Relaxed surfaces of Bi2Ir2O7 (Fd-3m)

Miller indices refer to the conventional cell with roughly a = 10.3 Å. A slab's termination, or an adsorbate's site, needn't be the most stable one. Unless it was free, the lattice is the bulk crystal's, which may come from another functional.

A (111) slab with Bi3IrO8 beyond the crystal's formula (Bi11Ir9O36), relaxed in r2SCAN+rVV10:
56
Lattice="7.2856 0 0 -3.6428 6.3095 0 0 0 28.365" pbc="T T F"
O 5.464 1.052 7.385
O 1.821 1.442 7.357
O 0.338 4.011 7.357
O 3.305 4.011 7.357
Bi 3.68 0.021 8.185
Bi 7.248 0.021 8.185
Bi 5.464 3.112 8.185
Ir 1.821 3.155 8.26
O -1.821 5.258 8.997
O 0.305 2.279 9.268
O 3.338 2.279 9.268
O 1.821 4.906 9.268
O 3.97 0.189 10.692
O 6.959 0.189 10.692
O 5.464 2.777 10.692
Ir -0.003 2.102 11.216
Ir 3.646 2.102 11.216
Bi -1.821 5.258 11.153
Ir 1.821 5.261 11.216
O 1.821 1.426 11.699
O 0.324 4.019 11.699
O 3.319 4.019 11.699
O -0.322 1.917 13.188
O 3.965 1.917 13.188
O 1.821 5.63 13.188
O -1.821 5.258 13.451
Bi 1.821 1.052 14.182
Ir 5.464 1.052 14.182
Bi 0 4.206 14.182
Bi 3.643 4.206 14.182
O 1.821 3.155 14.914
O 3.965 0.186 15.177
O 6.963 0.186 15.177
O 5.464 2.783 15.177
O 1.821 0.677 16.666
O -0.324 4.393 16.666
O 3.967 4.393 16.666
Ir 3.646 0.002 17.149
Ir 7.283 0.002 17.149
Ir 5.464 3.151 17.149
Bi 1.821 3.155 17.212
O -0.327 1.914 17.673
O 3.97 1.914 17.673
O 1.821 5.635 17.673
O -1.821 3.507 19.097
O -3.338 6.133 19.097
O -0.305 6.133 19.097
O 1.821 3.155 19.368
Ir -1.821 5.258 20.105
Bi -0.037 2.082 20.18
Bi 3.68 2.082 20.18
Bi 1.821 5.301 20.18
O 1.821 0.661 21.008
O 5.464 1.052 20.98
O -0.338 4.401 21.008
O 3.981 4.401 21.008

A (111) slab with Bi4O7 beyond the crystal's formula (Bi22Ir18O70), relaxed in r2SCAN+rVV10:
110
Lattice="7.2856 0 0 0 12.619 0 0 0 28.365" pbc="T T F"
O 1.821 7.791 7.35
O 5.464 1.355 7.403
O 3.913 4.048 7.392
O 7.016 4.048 7.392
O 5.464 7.329 7.413
O 0.265 10.428 7.438
O 3.378 10.428 7.438
Bi 0 0.046 8.175
Bi 3.643 0.046 8.175
Bi 1.821 3.099 8.227
Bi 3.69 6.288 8.195
Bi 7.239 6.288 8.195
Bi 5.464 9.419 8.166
Ir 5.464 3.182 8.289
Ir 1.821 9.477 8.302
O 5.464 11.749 8.835
O 1.821 5.049 8.938
O 3.952 2.291 9.275
O 6.976 2.291 9.275
O 5.464 4.925 9.262
O 0.319 8.616 9.28
O 3.323 8.616 9.28
O 1.821 11.213 9.296
O 0.31 0.182 10.655
O 3.333 0.182 10.655
O 1.821 2.772 10.663
O 3.962 6.501 10.687
O 6.967 6.501 10.687
O 5.464 9.1 10.68
Ir 3.65 2.101 11.216
Ir 7.279 2.101 11.216
Bi 1.821 5.237 11.173
Ir 5.464 5.266 11.217
Ir 0.005 8.421 11.213
Ir 3.638 8.421 11.213
Ir 1.821 11.568 11.216
Bi 5.464 11.57 11.157
O 5.464 1.418 11.706
O 3.959 4.022 11.705
O 6.97 4.022 11.705
O 1.821 7.742 11.704
O 0.322 10.337 11.708
O 3.321 10.337 11.708
O 0.318 1.912 13.188
O 3.325 1.912 13.188
O 5.464 5.622 13.191
O 3.963 8.232 13.187
O 6.965 8.232 13.187
O 1.821 11.942 13.192
O 1.821 5.246 13.428
O 5.464 11.58 13.369
Ir 1.821 1.052 14.182
Bi 5.464 1.052 14.182
Bi 3.644 4.205 14.189
Bi 7.285 4.205 14.189
Bi 1.821 7.361 14.182
Ir 5.464 7.361 14.182
Bi 3.644 10.518 14.176
Bi 7.285 10.518 14.176
O 1.821 9.476 14.937
O 5.464 3.142 14.996
O 0.318 0.191 15.177
O 3.325 0.191 15.177
O 1.821 2.78 15.173
O 3.963 6.49 15.178
O 6.965 6.49 15.178
O 5.464 9.1 15.174
O 5.464 0.685 16.659
O 0.322 4.385 16.657
O 3.321 4.385 16.657
O 1.821 6.98 16.661
O 3.959 10.7 16.66
O 6.97 10.7 16.66
Ir 3.65 0.002 17.149
Ir 7.279 0.002 17.149
Ir 1.821 3.154 17.149
Ir 5.464 9.457 17.148
Bi 5.464 3.152 17.208
Ir 0.005 6.301 17.152
Ir 3.638 6.301 17.152
Bi 1.821 9.485 17.192
O 0.31 1.922 17.71
O 3.333 1.922 17.71
O 5.464 5.622 17.685
O 3.962 8.221 17.678
O 6.967 8.221 17.678
O 1.821 11.95 17.702
O 1.821 3.509 19.069
O 0.319 6.106 19.085
O 3.323 6.106 19.085
O 5.464 9.798 19.103
O 3.952 12.431 19.09
O 6.976 12.431 19.09
O 1.821 9.674 19.427
O 5.464 2.973 19.53
Ir 1.821 5.245 20.063
Ir 5.464 11.54 20.076
Bi 1.821 11.623 20.138
Bi 0 2.057 20.19
Bi 3.643 2.057 20.19
Bi 5.464 5.303 20.199
Bi 3.69 8.434 20.17
Bi 7.239 8.434 20.17
O 0.265 4.294 20.927
O 3.378 4.294 20.927
O 5.464 0.748 20.962
O 1.821 6.931 21.015
O 5.464 7.394 20.952
O 3.913 10.674 20.973
O 7.016 10.674 20.973

A (111) slab with Bi6O10 beyond the crystal's formula (Bi22Ir16O66), relaxed in r2SCAN+rVV10:
104
Lattice="7.2856 0 0 0 12.619 0 0 0 28.365" pbc="T T F"
O 5.464 7.191 7.309
O 1.821 1.142 7.425
O 5.464 1.411 7.434
O 3.968 4.013 7.417
O 6.961 4.013 7.417
Bi 1.821 3.16 8.231
Bi 3.744 6.223 8.216
Bi 7.184 6.223 8.216
Bi 0.025 0.162 8.308
Bi 3.618 0.162 8.308
Ir 5.464 3.15 8.305
Bi 5.464 9.217 8.328
O 5.464 11.472 9.001
O 1.821 5.268 9.099
O 0.047 8.454 9.178
O 3.596 8.454 9.178
O 1.821 11.439 9.205
O 3.949 2.242 9.303
O 6.979 2.242 9.303
O 5.464 4.985 9.271
O 0.303 0.218 10.72
O 3.339 0.218 10.72
O 1.821 2.769 10.732
O 3.969 6.455 10.744
O 6.959 6.455 10.744
O 5.464 9.113 10.77
Bi 5.464 11.514 11.14
Ir 1.821 11.585 11.132
Bi 1.821 5.287 11.211
Ir 3.658 8.378 11.171
Ir 7.271 8.378 11.171
Ir 0.004 2.121 11.27
Ir 3.639 2.121 11.27
Ir 5.464 5.256 11.277
O 1.821 7.704 11.606
O 0.338 10.319 11.565
O 3.305 10.319 11.565
O 5.464 1.466 11.747
O 3.963 4.024 11.782
O 6.966 4.024 11.782
O 1.821 11.947 13.125
O 0.323 1.955 13.23
O 3.32 1.955 13.23
O 5.464 5.6 13.243
O 3.934 8.204 13.161
O 6.994 8.204 13.161
O 1.821 5.254 13.49
O 5.464 11.573 13.465
Bi 0.007 10.518 14.138
Bi 3.636 10.518 14.138
Ir 1.821 1.052 14.182
Bi 5.464 1.052 14.182
Bi 0.007 4.204 14.227
Bi 3.636 4.204 14.227
Bi 1.821 7.361 14.182
Ir 5.464 7.361 14.182
O 5.464 3.149 14.9
O 1.821 9.468 14.875
O 0.323 0.149 15.135
O 3.32 0.149 15.135
O 5.464 9.122 15.122
O 1.821 2.776 15.24
O 3.934 6.518 15.204
O 6.994 6.518 15.204
O 5.464 0.637 16.618
O 3.963 10.698 16.583
O 6.966 10.698 16.583
O 0.338 4.404 16.8
O 3.305 4.404 16.8
O 1.821 7.019 16.759
Ir 5.464 9.466 17.088
Ir 0.004 12.601 17.095
Ir 3.639 12.601 17.095
Ir 1.821 3.137 17.233
Bi 5.464 3.209 17.225
Ir 3.658 6.344 17.194
Ir 7.271 6.344 17.194
Bi 1.821 9.436 17.154
O 0.303 1.885 17.645
O 3.339 1.885 17.645
O 5.464 5.609 17.595
O 3.969 8.267 17.621
O 6.959 8.267 17.621
O 1.821 11.953 17.633
O 5.464 9.737 19.094
O 3.949 12.48 19.062
O 6.979 12.48 19.062
O 1.821 3.284 19.16
O 0.047 6.268 19.187
O 3.596 6.268 19.187
O 1.821 9.454 19.266
O 5.464 3.25 19.364
Bi 5.464 5.505 20.037
Bi 0.025 1.941 20.057
Bi 3.618 1.941 20.057
Bi 3.744 8.5 20.149
Bi 7.184 8.5 20.149
Bi 1.821 11.562 20.134
Ir 5.464 11.572 20.06
O 5.464 0.692 20.931
O 1.821 0.962 20.94
O 3.968 10.709 20.947
O 6.961 10.709 20.947
O 5.464 7.531 21.056

A (111) slab with Bi2O7 beyond the crystal's formula (Bi20Ir18O70), relaxed in r2SCAN+rVV10:
108
Lattice="7.2856 0 0 0 12.619 0 0 0 28.365" pbc="T T F"
O 5.36 1.72 7.287
O 4.094 4.229 7.272
O 0.402 10.047 7.329
O 3.301 10.248 7.3
O 6.966 4.024 7.351
O 1.839 7.589 7.399
O 5.472 7.351 7.482
Ir 5.405 3.203 8.227
Bi 3.751 6.213 8.241
Bi 7.278 6.298 8.201
Bi 5.569 9.454 8.22
Bi 3.338 12.266 8.162
Bi 1.504 2.967 8.284
Ir 1.814 9.311 8.269
O 5.234 11.699 8.803
O 1.805 4.95 8.923
O 3.843 2.544 9.278
O 5.458 4.897 9.33
O 0.331 8.462 9.294
O 3.317 8.619 9.31
O 1.949 11.048 9.318
O 6.915 2.508 9.379
O 3.293 0.213 10.642
O 1.781 2.795 10.722
O 3.978 6.495 10.747
O 5.489 9.052 10.674
O 0.326 0.204 10.832
O 6.972 6.474 10.759
Bi 5.579 11.761 10.974
Ir 3.621 2.134 11.193
Bi 1.825 5.201 11.177
Ir 0.009 8.387 11.237
Ir 3.657 8.416 11.221
Ir 1.835 11.559 11.236
Ir 7.263 2.128 11.278
Ir 5.466 5.259 11.274
O 5.434 1.438 11.681
O 3.948 4.028 11.731
O 1.837 7.75 11.725
O 0.351 10.303 11.701
O 3.319 10.327 11.704
O 6.964 4.026 11.758
O 0.298 1.889 13.212
O 3.311 1.89 13.159
O 5.464 5.609 13.236
O 3.974 8.239 13.189
O 6.969 8.232 13.201
O 1.808 11.947 13.184
O 5.478 11.598 13.318
O 1.812 5.236 13.441
Bi 3.674 10.502 14.079
Bi 7.282 10.529 14.119
Ir 1.821 1.052 14.182
Bi 5.464 1.052 14.182
Bi 3.647 4.193 14.246
Bi 1.821 7.361 14.182
Ir 5.464 7.361 14.182
Bi 7.255 4.22 14.286
O 1.83 9.487 14.924
O 5.45 3.124 15.047
O 5.465 9.113 15.129
O 0.332 0.213 15.206
O 3.345 0.214 15.153
O 1.835 2.775 15.181
O 3.959 6.49 15.164
O 6.955 6.483 15.176
O 1.806 6.972 16.64
O 3.965 10.696 16.607
O 6.981 10.694 16.634
O 5.494 0.665 16.684
O 0.324 4.396 16.661
O 3.292 4.419 16.664
Ir 1.808 3.163 17.129
Ir 3.634 6.335 17.128
Ir 7.272 6.306 17.144
Ir 5.462 9.463 17.091
Ir 3.665 12.594 17.087
Bi 1.818 9.521 17.188
Ir 0.022 12.588 17.172
Bi 5.35 2.961 17.391
O 3.316 1.9 17.533
O 3.956 8.248 17.606
O 6.951 8.227 17.618
O 1.862 11.927 17.643
O 0.35 1.89 17.723
O 5.439 5.67 17.691
O 1.694 3.674 19.047
O 5.471 9.825 19.035
O 4.014 12.215 18.986
O 0.326 6.103 19.055
O 3.312 6.26 19.071
O 7.086 12.178 19.087
O 1.838 9.772 19.442
O 5.694 3.023 19.562
Bi 5.36 5.268 20.145
Ir 1.829 5.411 20.096
Bi 7.178 8.51 20.124
Ir 5.524 11.519 20.138
Bi 2.139 11.755 20.081
Bi 0.304 2.456 20.203
Bi 3.651 8.425 20.164
O 5.456 7.371 20.883
O 3.241 4.675 21.036
O 1.804 7.133 20.966
O 3.963 10.698 21.014
O 5.568 0.383 21.078
O 0.342 4.474 21.065
O 6.835 10.493 21.093

A (111) slab with Bi4O7 beyond the crystal's formula (Bi22Ir18O70), relaxed in r2SCAN+rVV10:
110
Lattice="7.2856 0 0 0 12.619 0 0 0 28.365" pbc="T T F"
O 3.997 3.987 7.324
O 6.932 3.987 7.324
O 5.464 1.504 7.35
O 1.821 7.67 7.442
O 1.821 0.787 7.541
O 5.464 7.668 7.52
O 0.301 10.393 7.46
O 3.341 10.393 7.46
Bi 1.821 3.131 8.187
Ir 5.464 3.152 8.218
Bi 3.646 6.431 8.214
Bi 7.283 6.431 8.214
Ir 1.821 9.472 8.334
Bi 0.072 12.513 8.298
Bi 3.571 12.513 8.298
Bi 5.464 9.52 8.383
O 1.821 5.218 8.969
O 3.912 2.325 9.269
O 7.017 2.325 9.269
O 5.464 4.846 9.291
O 0.304 8.561 9.294
O 3.339 8.561 9.294
O 1.821 11.257 9.311
O 1.821 2.824 10.698
O 3.963 6.493 10.684
O 6.966 6.493 10.684
O 0.309 0.184 10.765
O 3.334 0.184 10.765
O 5.464 9.073 10.755
Bi 5.464 11.676 11.066
Ir 0.007 2.13 11.215
Ir 3.636 2.13 11.215
Bi 1.821 5.216 11.173
Ir 5.464 5.256 11.21
Ir 0 8.395 11.25
Ir 3.643 8.395 11.25
Ir 1.821 11.569 11.274
O 5.464 1.405 11.668
O 3.962 4.034 11.686
O 6.966 4.034 11.686
O 1.821 7.735 11.728
O 0.292 10.337 11.736
O 3.351 10.337 11.736
O 5.464 11.629 13.145
O 0.305 1.911 13.188
O 3.338 1.911 13.188
O 5.464 5.644 13.175
O 3.957 8.239 13.214
O 6.971 8.239 13.214
O 1.821 11.908 13.235
O 1.821 5.207 13.504
Bi 3.649 10.515 14.12
Bi 7.279 10.515 14.12
Ir 1.821 1.052 14.182
Bi 5.464 1.052 14.182
Bi 3.649 4.207 14.245
Bi 7.279 4.207 14.245
Bi 1.821 7.361 14.182
Ir 5.464 7.361 14.182
O 1.821 9.515 14.861
O 1.821 2.814 15.13
O 0.305 0.192 15.177
O 3.338 0.192 15.177
O 5.464 3.093 15.22
O 3.957 6.483 15.151
O 6.971 6.483 15.151
O 5.464 9.079 15.19
O 0.292 4.385 16.629
O 3.351 4.385 16.629
O 1.821 6.987 16.637
O 5.464 0.699 16.697
O 3.962 10.688 16.679
O 6.966 10.688 16.679
Ir 1.821 3.153 17.091
Ir 0 6.327 17.114
Ir 3.643 6.327 17.114
Ir 0.007 12.592 17.15
Ir 3.636 12.592 17.15
Bi 1.821 9.506 17.192
Ir 5.464 9.467 17.155
Bi 5.464 3.046 17.299
O 0.309 1.919 17.6
O 3.334 1.919 17.6
O 5.464 5.649 17.61
O 3.963 8.229 17.681
O 6.966 8.229 17.681
O 1.821 11.898 17.667
O 1.821 3.465 19.054
O 0.304 6.162 19.071
O 3.339 6.162 19.071
O 5.464 9.876 19.074
O 3.912 12.397 19.096
O 7.017 12.397 19.096
O 1.821 9.504 19.396
Ir 1.821 5.25 20.031
Bi 5.464 5.202 19.982
Bi 0.072 2.21 20.067
Bi 3.571 2.21 20.067
Ir 5.464 11.57 20.147
Bi 3.646 8.291 20.151
Bi 7.283 8.291 20.151
Bi 1.821 11.591 20.178
O 1.821 1.317 20.824
O 5.464 7.055 20.845
O 0.301 4.329 20.905
O 3.341 4.329 20.905
O 1.821 7.053 20.923
O 5.464 0.599 21.015
O 3.997 10.735 21.041
O 6.932 10.735 21.041

A (111) slab with Bi2O5 beyond the crystal's formula (Bi20Ir18O68), relaxed in r2SCAN+rVV10:
106
Lattice="7.2856 0 0 0 12.619 0 0 0 28.365" pbc="T T F"
O 0.649 5.35 7.085
O 3.698 1.515 7.208
O 7.267 8.196 7.353
O 2.089 11.599 7.362
O 7.178 2.038 7.544
O 5.123 11.606 7.496
Bi 5.136 2.888 8.042
Bi 1.512 3.455 8.128
Bi 5.562 9.278 8.232
Bi 1.975 9.528 8.171
Bi 0.11 0.065 8.279
Ir 3.642 12.52 8.276
Ir 0.108 6.495 8.406
O 3.522 4.277 8.866
O 0.063 10.243 8.917
O 2.133 0.778 9.242
O 5.062 0.951 9.248
O 0.09 4.68 9.334
O 5.836 7.187 9.273
O 1.475 7.308 9.335
O 3.433 10.891 9.364
O 1.456 2.957 10.639
O 7.268 0.41 10.656
O 5.778 2.982 10.655
O 5.145 9.283 10.682
O 2.137 9.282 10.765
O 3.648 6.662 10.865
Bi 3.647 4.375 10.977
Ir 1.811 1.061 11.185
Ir 5.447 1.082 11.201
Ir 7.279 4.196 11.233
Ir 5.467 7.347 11.248
Bi 0.023 10.427 11.2
Ir 1.827 7.347 11.265
Ir 3.632 10.528 11.263
O 3.629 1.708 11.7
O 1.495 5.422 11.724
O 5.799 5.445 11.728
O 0.002 8.059 11.676
O 2.141 11.766 11.733
O 5.125 11.781 11.705
O 1.492 1.269 13.158
O 5.776 1.253 13.165
O 7.256 3.825 13.188
O 2.15 7.547 13.21
O 5.15 7.561 13.189
O 3.665 10.16 13.228
O 3.646 4.23 13.388
O 7.281 10.487 13.428
Bi 3.625 2.123 14.043
Ir 7.27 2.107 14.169
Bi 1.821 5.258 14.182
Bi 5.464 5.258 14.182
Ir 3.658 8.409 14.196
Bi 1.821 11.567 14.182
Bi 5.464 11.567 14.182
Bi 0.018 8.393 14.322
O 3.647 0.029 14.937
O 7.283 6.286 14.977
O 7.263 0.356 15.137
O 1.493 2.968 15.155
O 5.779 2.955 15.176
O 3.672 6.691 15.177
O 2.151 9.247 15.207
O 5.152 9.262 15.2
O 2.148 5.094 16.641
O 5.13 5.07 16.637
O 1.502 11.369 16.632
O 3.641 2.457 16.689
O 0.013 8.808 16.665
O 5.804 11.354 16.66
Ir 1.816 3.169 17.1
Ir 5.462 3.169 17.117
Ir 3.649 6.32 17.132
Ir 0.01 12.607 17.102
Bi 3.62 0.089 17.165
Ir 5.482 9.433 17.164
Ir 1.832 9.455 17.18
Bi 7.281 6.141 17.388
O 7.28 3.853 17.5
O 1.506 1.234 17.6
O 5.784 1.233 17.683
O 5.15 7.533 17.71
O 2.187 7.559 17.726
O 3.661 10.106 17.709
O 2.167 3.208 19.03
O 3.553 5.836 19.031
O 0.21 12.244 19.001
O 5.092 3.329 19.092
O 5.866 9.565 19.117
O 1.51 9.737 19.123
O 3.58 0.273 19.448
O 0.121 6.239 19.499
Ir 3.535 4.021 19.959
Bi 5.367 1.237 20.133
Bi 3.533 10.451 20.086
Ir 0.001 10.615 20.089
Bi 1.668 0.987 20.194
Bi 2.13 7.061 20.237
Bi 5.792 7.628 20.323
O 3.75 8.478 20.821
O 5.806 11.528 20.869
O 3.661 2.319 21.012
O 1.553 11.535 21.003
O 7.23 9.001 21.157
O 2.994 5.166 21.28

A (111) slab with Bi5IrO9 beyond the crystal's formula (Bi11Ir7O30), relaxed in r2SCAN+rVV10:
48
Lattice="7.2856 0 0 -3.6428 6.3095 0 0 0 27.8445" pbc="T T F"
O 5.464 1.052 7.117
Bi 3.773 0.075 8.134
Bi 7.156 0.075 8.134
Bi 5.464 3.005 8.134
O -1.821 5.258 8.836
O 0.098 2.16 8.912
O 3.545 2.16 8.912
O 1.821 5.145 8.912
O 3.956 0.181 10.474
O 6.972 0.181 10.474
O 5.464 2.793 10.474
Ir -0.007 2.099 10.949
Ir 3.649 2.099 10.949
Ir 1.821 5.265 10.949
Bi -1.821 5.258 10.958
O 1.821 1.422 11.418
O 0.321 4.021 11.418
O 3.322 4.021 11.418
O -0.304 1.928 12.931
O 3.947 1.928 12.931
O 1.821 5.609 12.931
O -1.821 5.258 13.241
Bi 1.821 1.052 13.922
Ir 5.464 1.052 13.922
Bi 0 4.206 13.922
Bi 3.643 4.206 13.922
O 1.821 3.155 14.604
O 3.947 0.176 14.914
O 6.981 0.176 14.914
O 5.464 2.803 14.914
O 1.821 0.681 16.426
O -0.321 4.392 16.426
O 3.964 4.392 16.426
Ir 3.649 0.004 16.896
Ir 7.279 0.004 16.896
Ir 5.464 3.147 16.896
Bi 1.821 3.155 16.887
O -0.314 1.922 17.371
O 3.956 1.922 17.371
O 1.821 5.62 17.371
O -1.821 3.268 18.932
O -3.545 6.253 18.932
O -0.098 6.253 18.932
O 1.821 3.155 19.008
Bi -0.13 2.028 19.71
Bi 3.773 2.028 19.71
Bi 1.821 5.408 19.71
O 5.464 1.052 20.728
